Relaxed structures: RuAl(110) on Al2O3(01−12) (corundum structure)

The metal film is strained to fit the substrate, and the learned potential PET-MAD placed it. DFT then relaxed the substrate's upper half and the film's two nearest planes, with the rest of the film rigid.

The substrate's slab alone (36 Al and 54 O atoms), relaxed in r2SCAN+rVV10:
90
Lattice="0 5.1205 0 -14.2563 0 0 0 0 28.4514" pbc="T T F"
O -13.491 1.453 5.5
O -8.739 1.453 5.5
O -3.987 1.453 5.5
O -12.646 4.013 5.5
O -7.894 4.013 5.5
O -3.142 4.013 5.5
Al -12.015 0.559 5.905
Al -7.263 0.559 5.905
Al -2.511 0.559 5.905
Al -14.122 3.12 5.905
Al -9.37 3.12 5.905
Al -4.618 3.12 5.905
O -10.951 2.035 6.42
O -6.199 2.035 6.42
O -1.447 2.035 6.42
O -10.434 4.595 6.42
O -5.682 4.595 6.42
O -0.93 4.595 6.42
Al -9.52 0.916 7.186
Al -4.768 0.916 7.186
Al -0.016 0.916 7.186
Al -11.865 3.477 7.186
Al -7.113 3.477 7.186
Al -2.361 3.477 7.186
O -12.614 0.176 7.635
O -7.862 0.176 7.635
O -3.11 0.176 7.635
O -13.524 2.736 7.635
O -8.771 2.736 7.635
O -4.019 2.736 7.635
O -10.242 1.002 8.912
O -5.49 1.002 8.912
O -0.738 1.002 8.912
O -11.143 3.562 8.912
O -6.391 3.562 8.912
O -1.639 3.562 8.912
Al -11.883 0.23 9.304
Al -7.13 0.23 9.304
Al -2.378 0.23 9.304
Al -14.255 2.791 9.304
Al -9.502 2.791 9.304
Al -4.75 2.791 9.304
O -12.8 1.672 9.998
O -8.048 1.672 9.998
O -3.296 1.672 9.998
O -13.336 4.233 9.998
O -8.584 4.233 9.998
O -3.832 4.233 9.998
Al -14.255 0.554 10.691
Al -9.502 0.554 10.691
Al -4.75 0.554 10.691
Al -11.882 3.115 10.691
Al -7.13 3.115 10.691
Al -2.378 3.115 10.691
O -10.242 2.343 11.082
O -5.49 2.343 11.082
O -0.738 2.343 11.082
O -11.143 4.903 11.082
O -6.391 4.903 11.082
O -1.639 4.903 11.082
O -13.524 0.609 12.359
O -8.772 0.609 12.359
O -4.02 0.609 12.359
O -12.613 3.169 12.359
O -7.861 3.169 12.359
O -3.109 3.169 12.359
Al -9.52 2.429 12.808
Al -4.768 2.429 12.808
Al -0.016 2.429 12.808
Al -11.865 4.989 12.808
Al -7.113 4.989 12.808
Al -2.361 4.989 12.808
O -10.951 1.31 13.573
O -6.199 1.31 13.573
O -1.447 1.31 13.573
O -10.434 3.87 13.573
O -5.682 3.87 13.573
O -0.93 3.87 13.573
Al -14.122 0.226 14.088
Al -9.37 0.226 14.088
Al -4.618 0.226 14.088
Al -12.015 2.786 14.088
Al -7.263 2.786 14.088
Al -2.511 2.786 14.088
O -13.491 1.893 14.493
O -8.739 1.893 14.493
O -3.987 1.893 14.493
O -12.646 4.453 14.493
O -7.894 4.453 14.493
O -3.142 4.453 14.493

The strained film alone (24 Al and 24 Ru atoms), relaxed in r2SCAN+rVV10:
48
Lattice="0 5.1205 0 -14.2563 0 0 0 0 28.4514" pbc="T T F"
Al -9.983 0.124 16.763
Al -2.855 0.124 16.763
Ru -12.359 0.977 16.755
Ru -5.231 0.977 16.755
Al -7.607 1.83 16.763
Al -0.478 1.83 16.763
Ru -9.983 2.684 16.755
Ru -2.855 2.684 16.755
Al -12.359 3.537 16.763
Al -5.231 3.537 16.763
Ru -7.607 4.391 16.755
Ru -0.479 4.391 16.755
Al -13.547 0.123 18.88
Al -6.419 0.123 18.88
Ru -8.795 0.976 18.878
Ru -1.667 0.976 18.878
Al -11.171 1.83 18.88
Al -4.043 1.83 18.88
Ru -13.547 2.683 18.878
Ru -6.419 2.683 18.878
Al -8.795 3.537 18.88
Al -1.667 3.537 18.88
Ru -11.171 4.39 18.878
Ru -4.043 4.39 18.878
Al -9.983 0.123 20.984
Al -2.855 0.123 20.984
Ru -12.359 0.977 20.984
Ru -5.231 0.977 20.984
Al -7.607 1.83 20.984
Al -0.479 1.83 20.984
Ru -9.983 2.683 20.984
Ru -2.855 2.683 20.984
Al -12.359 3.537 20.984
Al -5.231 3.537 20.984
Ru -7.607 4.39 20.984
Ru -0.479 4.39 20.984
Al -13.547 0.123 23.089
Al -6.419 0.123 23.089
Ru -8.795 0.977 23.089
Ru -1.667 0.977 23.089
Al -11.171 1.83 23.089
Al -4.043 1.83 23.089
Ru -13.547 2.683 23.089
Ru -6.419 2.683 23.089
Al -8.795 3.537 23.089
Al -1.667 3.537 23.089
Ru -11.171 4.39 23.089
Ru -4.043 4.39 23.089
